Relaxed surfaces of Bi2TeS5 (Cmcm)

Miller indices refer to the conventional cell with roughly a = 5.5 Å, b = 14.3 Å, c = 12.9 Å. A slab's termination, or an adsorbate's site, needn't be the most stable one. Unless it was free, the lattice is the bulk crystal's, which may come from another functional.

A (010) slab (8 Bi, 20 S and 4 Te atoms), relaxed in r2SCAN+rVV10 with the first 14 atoms held:
32
Lattice="5.5023 0 0 0 12.6904 0 0 0 26.954" pbc="T T F"
S 0 0.735 10.887
S 0 5.61 10.887
Bi 2.751 0.857 11.137
Bi 2.751 5.488 11.137
Te 2.751 9.518 11.162
S 2.751 7.783 12.749
S 2.751 11.253 12.749
S 2.751 1.438 14.205
S 2.751 4.908 14.205
Te 2.751 3.173 15.792
Bi 2.751 7.202 15.817
Bi 2.751 11.834 15.817
S 0 7.08 16.067
S 0 11.955 16.067
S 0 1.442 7.142
S 0 4.903 7.142
Te 0 3.173 8.694
Bi 0 7.098 8.834
Bi 0 11.938 8.834
S 2.751 7.072 9.106
S 2.751 11.964 9.106
S 2.751 3.173 9.467
S 0 9.518 10.471
S 0 3.173 16.483
S 2.751 9.518 17.487
S 2.751 0.727 17.848
S 2.751 5.619 17.848
Bi 0 0.752 18.12
Bi 0 5.593 18.12
Te 0 9.518 18.26
S 0 7.787 19.812
S 0 11.248 19.812

A (130) slab (12 Bi, 30 S and 6 Te atoms), relaxed in r2SCAN+rVV10 with the first 16 atoms held:
48
Lattice="10.8062 0 0 0 12.6904 0 0 0 24.7106" pbc="T T F"
S 1.972 0.735 10.782
S 1.972 5.61 10.782
S 2.188 9.518 11.037
S 9.475 7.783 11.136
S 9.475 11.253 11.136
Bi 3.292 7.202 12.344
Te 10.499 9.518 12.348
Bi 3.292 11.834 12.344
Bi 10.516 0.857 12.367
Te 3.308 3.173 12.363
Bi 10.516 5.488 12.367
S 4.332 1.438 13.575
S 4.332 4.908 13.575
S 0.813 3.173 13.673
S 1.03 7.08 13.929
S 1.03 11.955 13.929
S 6.204 0.722 7.033
S 6.204 5.623 7.033
S 2.979 7.797 7.257
S 2.979 11.238 7.257
S 6.249 9.518 7.473
Bi 3.99 0.713 8.463
Bi 3.99 5.633 8.463
Te 4.048 9.518 8.475
Te 7.32 3.173 8.715
Bi 7.405 7.112 8.704
Bi 7.405 11.924 8.704
S 5.188 3.173 9.803
S 8.507 1.444 9.883
S 8.507 4.901 9.883
S 5.275 6.994 10.212
S 5.275 12.041 10.212
S 8.532 0.649 14.499
S 8.532 5.696 14.499
S 5.301 7.789 14.827
S 5.301 11.247 14.827
S 8.619 9.518 14.908
Bi 6.402 0.766 16.006
Bi 6.402 5.579 16.006
Te 6.487 9.518 15.996
Te 9.76 3.173 16.236
Bi 9.817 7.058 16.247
Bi 9.817 11.978 16.247
S 7.558 3.173 17.237
S 0.022 1.452 17.453
S 0.022 4.893 17.453
S 7.603 7.067 17.678
S 7.603 11.969 17.678

A (011) slab (24 Bi, 60 S and 12 Te atoms), relaxed in r2SCAN+rVV10 with the first 36 atoms held:
96
Lattice="11.0045 0 0 0 18.8591 0 0 0 28.5412" pbc="T T F"
S 2.751 6.021 11.924
S 8.253 6.021 11.924
S 0 8.814 12.118
S 5.502 8.814 12.118
Te 0 6.472 12.334
Te 5.502 6.472 12.334
Bi 2.751 3.198 12.486
Bi 8.253 3.198 12.486
S 0 3.3 12.744
S 5.502 3.3 12.744
S 2.751 0.461 13.098
S 8.253 0.461 13.098
Bi 0 11.474 13.754
Bi 5.502 11.474 13.754
S 2.751 11.741 13.831
S 8.253 11.741 13.831
S 0 14.058 13.952
S 5.502 14.058 13.952
Bi 2.751 14.325 14.03
Bi 8.253 14.325 14.03
S 0 6.478 14.685
S 5.502 6.478 14.685
S 2.751 3.639 15.04
S 8.253 3.639 15.04
Bi 0 3.742 15.298
Bi 5.502 3.742 15.298
Te 2.751 0.468 15.449
Te 8.253 0.468 15.449
S 2.751 16.985 15.665
S 8.253 16.985 15.665
S 0 0.919 15.86
S 5.502 0.919 15.86
S 0 11.181 16.617
S 5.502 11.181 16.617
S 2.751 13.973 16.812
S 8.253 13.973 16.812
S 0.246 0.657 6.817
S 2.178 3.964 7.019
S 9.217 3.912 7.155
Te 2.429 1.756 7.416
Te 9.055 1.695 7.541
Bi 0.186 16.476 7.78
Bi 5.668 16.59 7.795
S 8.598 17.131 7.948
S 3.068 17.212 7.907
S 10.892 13.938 8.362
S 5.456 14.116 8.404
S 0.077 6.577 9.081
S 5.582 6.56 9.074
S 2.836 8.702 9.096
S 8.344 8.707 9.116
Bi 2.768 6.156 9.297
Bi 8.315 6.167 9.3
Bi 0.013 9.109 9.531
Bi 5.506 9.079 9.525
S 2.555 1.598 9.784
S 9.131 1.514 9.901
S 5.849 17.572 10.106
S 0.355 17.186 10.202
Bi 3.03 17.791 10.429
Bi 8.617 17.698 10.461
Te 10.834 14.092 10.755
Te 5.364 14.239 10.832
S 10.542 11.771 11.003
S 5.218 11.903 10.975
S 8.552 14.825 11.1
S 3.072 14.914 11.103
Bi 0.509 8.317 17.205
Bi 6.015 8.337 17.177
Te 3.155 11.617 17.176
Te 8.67 11.613 17.179
S 3.318 8.414 17.54
S 6.328 5.713 17.621
S 8.82 8.458 17.555
S 0.783 5.688 17.693
S 5.598 16.876 18.148
S 9.251 3.322 18.323
Bi 8.596 16.561 18.259
Bi 2.918 16.578 18.356
S 2.782 0.288 18.508
Bi 10.841 0.88 18.464
S 4.032 3.223 18.458
S 8.315 0.25 18.609
Bi 5.338 0.732 18.563
S 0.117 17.075 18.587
S 3.363 11.708 19.489
S 8.885 11.741 19.491
Te 5.323 4.835 19.617
Te 10.582 4.797 19.577
S 6.124 8.905 19.645
S 0.616 8.875 19.675
Bi 3.491 8.94 20.001
Bi 8.983 8.982 20.019
S 5.199 17.051 20.195
S 3.592 6.125 20.489
S 8.949 6.178 20.506

A (011) slab (24 Bi, 60 S and 12 Te atoms), relaxed in r2SCAN+rVV10 with the first 36 atoms held:
96
Lattice="11.0045 0 0 0 18.8591 0 0 0 28.5412" pbc="T T F"
S 2.751 6.021 11.924
S 8.253 6.021 11.924
S 0 8.814 12.118
S 5.502 8.814 12.118
Te 0 6.472 12.334
Te 5.502 6.472 12.334
Bi 2.751 3.198 12.486
Bi 8.253 3.198 12.486
S 0 3.3 12.744
S 5.502 3.3 12.744
S 2.751 0.461 13.098
S 8.253 0.461 13.098
Bi 0 11.474 13.754
Bi 5.502 11.474 13.754
S 2.751 11.741 13.831
S 8.253 11.741 13.831
S 0 14.058 13.952
S 5.502 14.058 13.952
Bi 2.751 14.325 14.03
Bi 8.253 14.325 14.03
S 0 6.478 14.685
S 5.502 6.478 14.685
S 2.751 3.639 15.04
S 8.253 3.639 15.04
Bi 0 3.742 15.298
Bi 5.502 3.742 15.298
Te 2.751 0.468 15.449
Te 8.253 0.468 15.449
S 2.751 16.985 15.665
S 8.253 16.985 15.665
S 0 0.919 15.86
S 5.502 0.919 15.86
S 0 11.181 16.617
S 5.502 11.181 16.617
S 2.751 13.973 16.812
S 8.253 13.973 16.812
S 0.309 0.633 7.02
S 8.517 4.069 7.313
S 1.496 3.924 7.444
Te 2.325 1.751 7.46
Bi 0.229 16.661 7.745
Bi 5.746 16.534 7.838
S 8.67 17.313 7.838
S 3.203 17.288 7.866
S 10.808 14.023 8.339
S 5.42 14.047 8.403
Te 9.794 2.878 8.823
S 8.437 8.851 8.976
S 0.168 6.62 9.08
S 5.67 6.551 9.081
S 2.924 8.739 9.084
Bi 8.334 6.242 9.189
Bi 2.766 6.176 9.251
Bi 5.51 9.091 9.504
Bi 10.985 9.187 9.514
S 2.617 1.545 9.864
S 7.997 1.619 9.875
S 0.405 17.259 10.21
S 5.921 17.355 10.222
Bi 8.583 17.83 10.338
Bi 3.033 17.788 10.383
Te 10.81 14.132 10.693
Te 5.355 14.178 10.822
S 5.224 11.825 10.995
S 10.534 11.791 11.018
S 3.06 14.817 11.119
S 8.549 14.886 11.132
Te 8.638 11.607 17.119
Bi 0.409 8.328 17.245
Te 3.163 11.622 17.188
Bi 5.881 8.24 17.303
S 8.68 8.437 17.514
S 3.18 8.533 17.577
S 5.726 5.602 17.706
S 0.733 5.687 17.671
Bi 8.591 16.547 18.261
Bi 2.89 16.57 18.281
S 5.606 16.813 18.251
S 9.301 3.269 18.358
S 2.82 0.307 18.492
Bi 10.849 0.863 18.491
S 0.127 17.026 18.531
S 8.345 0.238 18.646
Bi 5.365 0.731 18.754
S 3.959 3.061 19.453
S 8.733 11.691 19.454
S 3.363 11.764 19.503
Te 10.585 4.81 19.594
S 0.468 8.872 19.725
S 5.956 8.615 19.825
Te 5.064 5.087 19.971
Bi 8.83 8.976 19.989
Bi 3.313 9.005 20.069
S 5.368 17.294 20.274
S 8.853 6.135 20.407
S 3.102 6.217 20.539
